Relaxed structures: amorphous As7S55Te38

A learned potential made each cell by melting and quenching, and DFT then relaxed it at 0 K.

A cell of the glass, with its volume free (As6S53Te37), relaxed in r2SCAN+rVV10:
96
Lattice="14.2706 0 0 0 14.2706 0 0 0 14.2706" pbc="T T T"
As 4.864 9.524 0.231
Te 10.672 10.311 0.28
Te 2.214 7.746 0.418
S 0.648 9.582 0.596
S 7.686 5.714 1.112
S 4.897 1.004 1.26
S 14.012 1.675 1.439
Te 8.001 13.79 1.481
S 10.458 3.613 1.641
Te 8.241 10.715 1.773
Te 10.609 14.244 1.802
Te 4.118 5.14 1.888
S 3.182 11.625 1.893
Te 7.105 2.456 1.984
As 10.739 5.839 2.052
S 13.065 5.811 2.12
S 11.791 9.392 2.251
S 13.812 12.009 2.252
As 1.584 0.656 2.412
Te 6.161 7.029 2.397
As 1.224 10.464 2.548
Te 2.192 6.597 3.189
S 9.319 3.077 3.25
S 12.4 11.013 3.356
S 2.107 2.578 3.484
S 13.314 4.317 3.517
S 6.103 10.693 3.623
S 5.839 13.838 4.192
S 9.367 11.292 4.444
S 0.889 14.101 4.429
S 8.329 8.135 4.621
Te 5.853 2.024 4.657
S 3.237 12.006 5.03
S 14.034 5.13 5.272
S 5.618 5.477 5.313
As 7.527 10.261 5.285
S 1.819 5.1 5.382
S 11.605 7.948 5.366
Te 4.005 9.723 5.387
Te 8.714 13.672 5.449
As 1.738 1.631 5.515
S 4.599 13.292 5.814
S 12.322 13.805 5.815
Te 13.92 7.982 5.972
Te 7.636 6.627 6.346
Te 7.815 2.177 6.479
S 13.947 2.326 6.461
S 10.597 13.663 6.981
S 13.6 0.443 7.153
S 5.001 4.787 7.159
Te 14.016 10.461 7.334
S 11.137 5.113 7.428
Te 10.892 10.588 7.393
Te 10.537 7.645 7.59
Te 2.46 9.663 7.766
S 3.969 6.386 7.915
Te 2.284 12.757 8.295
S 0.264 4.995 8.792
Te 5.863 7.749 8.888
S 7.272 11.225 8.892
S 2.33 0.719 9.348
Te 12.25 4.281 9.31
S 0.369 6.944 9.302
S 8.316 12.889 9.252
S 6.305 1.353 9.568
Te 10.701 11.557 10.032
S 3.691 11.801 10.246
Te 4.714 3.004 10.434
S 0.548 0.745 10.466
Te 8.047 9.581 10.54
S 9.993 0.914 10.573
Te 10.332 7.578 10.821
S 0.216 2.547 11.017
S 4.243 8.003 11.013
Te 6.708 4.697 11.33
Te 12.206 9.512 11.289
Te 2.052 9.904 11.285
Te 7.597 0.41 11.43
S 0.463 11.797 11.525
S 3.931 13.246 11.57
Te 0.69 7.008 11.785
Te 2.938 5.359 12.146
S 11.043 1.318 12.194
S 5.582 8.79 12.393
S 9.316 12.464 12.665
Te 1.558 13.55 12.826
Te 7.847 2.841 13.062
Te 11.368 13.308 13.444
S 2.477 1.941 13.48
Te 8.67 7.017 13.478
S 4.506 1.938 13.746
S 13.71 0.705 13.936
S 6.805 10.742 14.062
Te 1.422 4.071 14.16
S 10.977 6.469 14.158
S 3.424 11.328 14.179

A cell of the glass, with its volume free (As8S55Te38), relaxed in r2SCAN+rVV10:
101
Lattice="14.4185 0 0 0 14.4185 0 0 0 14.4185" pbc="T T T"
As 10.163 1.308 0.436
S 10.382 9.94 0.492
S 4.011 3.091 0.593
S 4.18 11.938 0.602
S 6.187 11.921 0.77
S 0.838 4.552 0.896
Te 10.835 7.053 0.909
S 13.831 3.109 0.974
S 1.461 8.151 1.254
Te 13.365 11.641 1.264
Te 6.756 9.664 1.6
S 10.483 4.712 1.675
Te 0.442 13.768 1.804
S 10.72 0.151 2.331
As 2.699 3.926 2.306
S 6.34 4.935 2.33
S 3.169 7.699 2.291
Te 14.098 6.914 2.396
Te 10.416 11.015 2.588
Te 12.354 3.763 2.854
S 7.412 3.334 3.001
Te 3.347 11.85 2.986
S 2.113 2 3.184
Te 5.257 0.368 3.581
S 9.311 0.658 3.701
S 13.699 8.985 3.821
Te 7.615 13.186 3.765
Te 5.656 10.527 3.985
Te 6.294 6.475 4.243
Te 11.384 9.116 4.372
Te 14.097 1.466 4.493
S 6.306 2.382 4.458
S 8.637 6.671 4.598
Te 2.597 8.209 4.612
Te 1.27 5.747 4.892
Te 11.648 13.065 5.332
S 11.241 4.67 5.637
As 1.943 13.886 5.65
As 9.005 4.774 5.833
S 13.79 11.771 5.916
S 3.516 12.072 5.908
S 12.288 0.737 6.142
S 0.245 2.977 6.329
As 2.52 2.772 6.379
S 8.035 10.568 6.646
As 6.781 12.506 6.934
S 8.572 0.892 7.031
Te 12.377 6.583 6.978
S 2.697 10.601 7.02
S 0.409 13.041 7.076
Te 3.048 6.003 7.202
S 2.863 0.714 7.283
S 10.091 7.365 7.736
S 5.424 8.564 7.735
S 9.105 5.638 7.973
S 1.695 7.714 7.951
S 8.504 13.524 8.03
Te 5.735 3.019 8.123
S 8.124 2.433 8.286
S 2.564 3.856 8.399
S 13.186 8.902 8.523
Te 11.701 10.774 8.45
S 13.15 5.168 8.632
Te 7.643 9.267 8.626
As 4.154 10.15 8.772
S 5.566 11.933 8.855
Te 11.548 2.609 9.433
S 0.092 0.697 9.492
S 11.003 0.251 9.8
S 6.33 6.151 9.815
S 13.374 11.828 9.879
S 9.923 10.515 9.954
Te 3.917 6.799 10.349
Te 3.091 13.08 10.409
S 6.651 0.416 10.655
As 12.989 13.951 10.704
Te 12.923 7.001 10.872
Te 14.255 2.56 11.003
Te 5.695 2.706 11.001
S 7.009 4.97 11.219
Te 10.584 4.059 11.693
S 2.286 2.393 11.816
Te 9.369 8.227 11.833
S 5.569 9.533 11.913
S 0.923 9.327 12.124
Te 5.205 13.682 12.126
S 12.658 5.024 12.403
Te 1.269 12.985 12.449
Te 3.669 5.317 12.573
Te 13.02 8.964 12.911
Te 7.735 10.22 12.861
S 1.747 10.716 13.305
S 7.07 2.77 13.35
S 4.435 8.767 13.437
Te 11.671 12.566 13.622
S 11.987 0.552 13.77
Te 8.624 6.405 13.817
S 5.065 6.905 13.933
S 8.662 14.312 13.873
Te 2.672 1.374 13.954
S 6.967 1.012 14.297

A cell of the glass, with its volume free (As6S54Te37), relaxed in r2SCAN+rVV10:
97
Lattice="14.2985 0 0 0 14.2985 0 0 0 14.2985" pbc="T T T"
Te 7.45 1.483 0.039
S 0.521 10.23 0.018
Te 11.472 7.54 0.204
Te 11.388 11.983 0.188
Te 4.755 2.062 0.514
Te 8.65 3.891 0.692
Te 2.838 14.078 0.844
S 13.486 4.694 0.92
S 4.148 5.471 1.248
S 13.427 0.931 1.314
S 9.016 11.958 1.376
Te 11.175 0.176 1.492
S 2.331 4.607 1.632
S 3.437 8.846 1.6
S 13.074 6.483 1.778
S 10.498 3.388 2.197
S 12.62 10.996 2.276
S 6.441 7.009 2.437
S 4.151 13.028 2.476
As 4.201 7.091 2.829
Te 7.346 9.174 2.944
S 4.765 2.182 3.032
Te 0.454 13.91 2.969
Te 2.414 10.029 3.433
Te 7.606 14.225 3.524
S 6.672 2.193 3.641
S 0.365 8.786 3.601
S 11.091 8.585 3.923
S 11.998 11.988 3.873
S 1.658 1.347 3.962
Te 9.821 3.313 4.534
S 0.033 4.988 4.632
Te 10.009 10.554 4.828
Te 3.358 13.603 4.806
S 10.611 1.085 5.034
S 12.634 1.35 5.349
S 5.044 11.761 5.295
S 3.263 4.706 5.524
Te 0.544 7.271 5.505
S 8.903 6.491 5.607
Te 7.654 8.559 5.71
Te 11.261 7.113 5.82
Te 6.96 13.059 5.943
As 1.226 3.854 6.142
S 0.215 12.76 6.152
S 4.447 3.291 6.345
S 12.829 2.498 7.03
S 7.384 3.616 7.048
S 1.453 9.866 6.983
Te 3.782 7.555 7.267
Te 12.696 12.184 7.629
Te 13.543 9.482 7.702
S 9.133 3.218 7.905
S 0.485 5.232 7.945
S 5.833 6.532 7.927
Te 1.941 12.851 7.878
S 1.614 0.944 8.248
S 6.427 10.717 8.487
Te 5.408 4.155 8.62
Te 10.187 5.394 8.578
As 8.606 10.75 8.695
S 9.004 8.498 8.82
Te 13.612 1.188 8.937
Te 5.257 0.825 8.976
S 10.931 8.702 9.431
Te 3.173 9.325 9.397
Te 2.223 5.5 9.565
S 11.829 4.356 9.922
Te 7.404 13.573 9.865
S 9.271 0.75 10.256
S 11.823 11.967 10.541
Te 5.53 9.29 10.724
Te 0.267 12.207 10.705
S 7.116 3.796 10.846
S 8.731 10.864 11.02
S 0.81 4.004 11.078
Te 13.816 8.475 11.334
S 2.743 12.859 11.252
Te 4.315 1.817 11.374
As 10.84 10.148 11.368
S 2.273 0.503 11.746
S 4.573 5.9 11.787
S 7.981 7.067 11.832
S 12.158 0.804 12.095
Te 10.59 4.006 12.064
As 6.691 5.218 12.438
S 12.569 6.763 12.527
S 4.445 7.77 12.55
Te 9.871 0.15 12.57
S 1.334 9.179 12.823
S 1.7 3.714 12.866
S 12.33 2.667 12.992
Te 14.275 12.547 13.505
S 8.266 7.919 13.656
S 7.708 11.815 14.134
As 1.101 5.476 14.228
Te 6.572 9.649 14.221

A cell of the glass, with its volume free (As8S55Te38), relaxed in r2SCAN+rVV10:
101
Lattice="14.4857 0 0 0 14.4857 0 0 0 14.4857" pbc="T T T"
S 10.237 2.12 0.33
Te 6.807 2.873 0.281
S 13.49 4.925 0.43
S 14.204 1.798 0.467
Te 4.181 3.321 1.016
S 6.55 10.81 1.202
S 8.695 8.303 1.321
As 4.276 11.212 1.274
Te 0.115 8.421 1.522
As 12.609 6.696 1.602
S 3.793 7.038 1.593
Te 8.108 4.762 1.722
Te 0.764 4.022 1.869
S 9.607 11.404 1.859
S 5.865 14.241 2.029
S 11.489 12.053 2.098
Te 0.6 13.904 2.067
Te 11.729 2.611 2.299
As 6.754 8.874 2.384
Te 8.319 13.449 2.46
S 1.27 11.616 2.569
S 4.577 12.971 2.827
Te 1.679 6.812 3.108
S 11.494 8.836 3.495
S 11.358 0.76 3.803
S 14.133 3.497 3.909
Te 12.465 11.026 4.169
S 7.428 9.672 4.424
Te 13.533 14.279 4.384
S 8.283 1.508 4.564
S 1.869 11.858 4.585
S 4.798 7.381 4.687
S 4.617 3.603 4.751
Te 13.725 5.999 4.936
S 10.264 8.221 4.924
Te 4.789 9.774 4.935
Te 7.813 12.255 5.093
S 3.355 0.615 5.166
S 2.13 10.013 5.309
S 8.216 3.259 5.558
S 10.161 4.011 5.557
S 3.143 4.726 5.641
S 4.863 1.902 5.839
S 8.528 0.115 6.096
Te 13.923 8.676 6.152
S 1.729 0.842 6.311
As 4.431 6.362 6.734
Te 11.64 2.539 6.82
Te 8.294 6.528 6.884
Te 11.615 7.266 6.887
S 2.65 7.672 7.079
Te 11.094 12.84 7.057
Te 4.404 12.836 7.152
S 13.043 11.47 7.707
S 6.924 8.158 8.033
S 0.725 3.875 8.072
Te 1.949 13.812 8.318
S 13.924 0.763 8.415
Te 6.441 0.344 8.631
S 10.589 8.897 8.562
S 7.718 12.71 8.722
As 2.851 3.445 8.76
S 11.691 3.861 8.85
As 1.571 6.784 8.898
Te 8.546 4.542 9.02
Te 4.742 10.971 9.17
Te 1.955 10.453 9.319
Te 12.02 14.219 9.332
Te 12.406 10.032 9.544
S 3.324 5.543 9.597
S 6.383 5.19 9.845
As 7.221 7.284 10.141
As 14.476 3.266 10.155
S 2.083 8.377 10.497
S 2.068 2.504 10.675
Te 8.373 1.843 10.767
Te 5.185 0.672 10.934
Te 11.101 2.594 10.938
Te 8.852 12.953 10.904
S 12.985 6.325 10.984
S 5.414 8.342 11.008
S 0.227 5.299 11.372
Te 8.982 10.237 11.595
S 14.291 12.976 11.708
Te 2.307 12.545 12.334
S 0.024 9.715 12.466
Te 11.253 5.779 12.576
Te 6.607 9.57 12.778
S 1.005 1.525 13.395
S 1.679 10.372 13.427
Te 2.978 4.628 13.484
S 13.39 12.888 13.496
S 11.214 0.886 13.584
S 10.059 13.485 13.664
S 2.433 0.139 13.813
Te 12.648 10.492 13.814
S 4.462 12.306 13.819
S 3.303 7.043 14.161
S 11.543 7.575 14.21
Te 7.519 6.81 14.337
S 8.25 13.907 14.323

A cell of the glass, with its volume free (As6S55Te38), relaxed in r2SCAN+rVV10:
99
Lattice="14.374 0 0 0 14.374 0 0 0 14.374" pbc="T T T"
S 12.446 1.35 0.226
Te 6.33 2.714 0.212
S 4.042 9.304 0.199
Te 10.589 14.179 0.549
Te 0.896 3.334 0.568
S 5.201 6.156 0.674
Te 6.234 8.306 1.146
S 8.797 4.696 1.285
S 12.028 2.99 1.387
As 9.117 10.776 1.488
S 8.075 12.812 1.726
Te 14.194 6.121 1.967
Te 8.926 7.058 2.214
S 6.322 1.429 2.374
Te 1.213 8.583 2.491
S 11.045 11.457 2.538
As 4.393 0.331 2.564
Te 2.09 11.585 3.006
S 8.158 9.686 3.148
S 2.923 1.943 3.373
S 9.658 1.247 3.464
S 5.448 8.011 3.592
S 13.854 14.088 3.677
As 8.565 13.606 3.824
S 4.651 6.238 3.88
S 14.233 12.088 3.881
Te 6.644 4.606 4.262
Te 0.044 4.661 4.338
S 10.322 12.174 4.296
S 8.263 6.334 4.495
S 5.324 12.038 4.541
Te 11.664 4.983 4.614
S 5.019 14.048 4.667
S 8.727 2.319 4.936
S 3.843 2.965 4.874
Te 14.14 8.688 4.856
S 0.244 0.732 5.261
Te 3.345 11.023 5.542
Te 10.13 9.059 6.104
Te 1.102 6.679 6.151
S 13.226 0.394 6.801
S 11.921 10.227 6.786
S 9.57 13.838 6.761
As 3.027 2.063 6.91
S 11.617 4.648 6.986
S 7.593 13.509 7.124
Te 9.964 1.859 7.297
S 5.983 6.247 7.256
Te 6.886 1.647 7.683
Te 7.859 10.025 7.668
S 4.51 0.73 7.897
S 11.89 6.507 7.857
S 4.807 11.247 7.94
Te 0.77 11.695 7.912
S 3.275 4.044 7.954
S 10.055 7.349 8.002
S 2.243 8.482 8.047
Te 7.136 4.668 8.723
S 5.321 7.585 8.669
Te 0.167 0.558 8.861
S 3.353 7.216 9.191
S 9.345 11.123 9.17
S 10.98 0.501 9.352
Te 3.048 10.736 9.378
S 13.914 2.739 9.575
S 13.99 10.42 9.684
Te 7.767 12.967 9.917
S 7.216 1.22 10.003
Te 4.714 3.922 10.006
S 10.371 3.998 10.009
S 0.112 6.314 10.429
S 12.654 11.676 10.557
Te 11.658 2.276 10.765
Te 12.256 7.366 11.014
S 3.978 12.552 11
Te 6.053 9.942 11.268
S 9.327 13.018 11.762
Te 13.893 13.35 11.844
Te 3.133 1.537 11.895
As 1.295 5.214 11.936
Te 7.576 7.743 11.954
Te 9.929 9.283 12.03
S 6.573 4.315 12.162
Te 4.963 6.027 12.628
S 1.049 8.703 12.743
S 3.005 12.001 12.689
Te 5.498 0.613 12.985
Te 8.829 0.736 13.012
S 13.939 4.181 13.025
S 6.478 11.377 13.169
S 1.803 6.962 13.452
Te 13.088 8.149 13.581
Te 1.504 0.645 13.876
S 10.445 8.121 14.1
S 12.441 10.503 14.226
S 2.905 4.17 14.349
Te 14.308 11.914 14.271
Te 10.793 4.562 14.364
As 4.577 11.466 14.373

A cell of the glass, with its volume free (As8S55Te38), relaxed in r2SCAN+rVV10:
101
Lattice="14.4405 0 0 0 14.4405 0 0 0 14.4405" pbc="T T T"
S 7.547 4.24 0.302
S 10.803 12.984 0.265
S 14.273 7.865 0.586
Te 3.354 11.222 0.643
Te 3.436 5.071 0.7
Te 8.511 13.632 0.726
Te 2.245 0.608 1.064
S 12.465 4.368 1.076
S 10.471 4.641 1.286
Te 12.787 1.946 1.661
As 0.819 9.559 1.764
S 12.142 10.321 1.839
S 13.609 13.475 1.843
S 5.62 2.012 1.907
S 1.343 4.901 2.026
S 9.008 8.799 2.418
As 11.672 12.553 2.385
S 5.678 0.109 2.536
S 7.794 7.184 2.575
S 4.797 5.126 2.842
Te 9.644 0.983 3.114
S 2.093 8.219 3.107
Te 4.322 9.115 3.079
S 13.54 9.87 3.267
Te 1.776 2.967 3.398
S 6.617 11.527 3.451
As 4.504 3.102 3.691
Te 0.957 13.292 4.025
Te 13.128 6.619 4.053
Te 8.811 5.566 4.17
Te 8.607 10.402 4.24
S 12.603 4.258 4.514
Te 7.293 14.279 4.466
S 13.474 0.221 4.732
S 2.873 0.443 5.049
Te 4.205 11.142 5.025
S 10.418 1.359 5.378
S 6.843 2.023 5.55
Te 10.993 7.599 5.502
Te 2.603 5.83 5.613
S 7.56 6.753 5.938
S 1.892 10.4 5.899
S 11.737 11.114 6.077
S 0.909 12.123 6.249
S 4.106 4.112 6.312
Te 8.931 2.94 6.48
S 12.514 4.002 6.54
S 3.827 7.682 6.473
S 12.554 9.33 6.567
S 13.546 0.517 6.715
S 8.569 12.437 6.842
S 2.775 0.497 7.055
As 14.322 2.705 7.058
Te 6.241 9.923 7.247
Te 6.566 5.192 7.459
S 3.694 13.204 7.748
As 10.203 11.465 7.778
S 9.649 9.168 8.079
Te 2.289 4.805 8.469
S 4.439 10.147 8.78
Te 5.765 13.693 8.884
Te 3.259 7.877 8.976
S 13.444 2.319 9.085
S 7.918 9.22 9.068
S 5.724 3.063 9.48
S 8.176 5.327 9.459
Te 13.429 10.36 9.541
S 0.271 5.622 9.669
Te 11.503 13.593 9.732
S 9.561 0.636 10.038
S 7.574 3.491 10.217
S 5.011 6.991 10.263
S 0.493 13.776 10.263
S 11.197 4.518 10.533
As 0.073 3.613 10.639
Te 11.561 6.927 10.586
Te 1.244 11.504 10.653
Te 3.951 4.256 10.973
S 4.818 13.377 11.093
S 8.214 14.323 11.343
Te 9.883 11.319 11.375
Te 2.744 1.77 11.522
S 12.028 10.16 11.525
S 12.611 3.882 11.863
Te 13.231 14.198 11.922
Te 5.642 9.641 12.011
S 4.815 0.66 12.175
Te 2.339 7.764 12.446
S 1.978 5.41 12.674
S 11.218 7.105 12.944
S 0.112 8.493 13.109
S 9.272 7.736 13.194
As 8.105 1.147 13.34
S 10.074 2.098 13.261
Te 6.142 5.521 13.262
Te 1.881 12.981 13.559
As 9.523 4.364 13.663
Te 9.583 10.052 13.853
Te 0.272 1.923 14.113
Te 5.938 11.467 14.102
Te 6.134 8.174 14.311
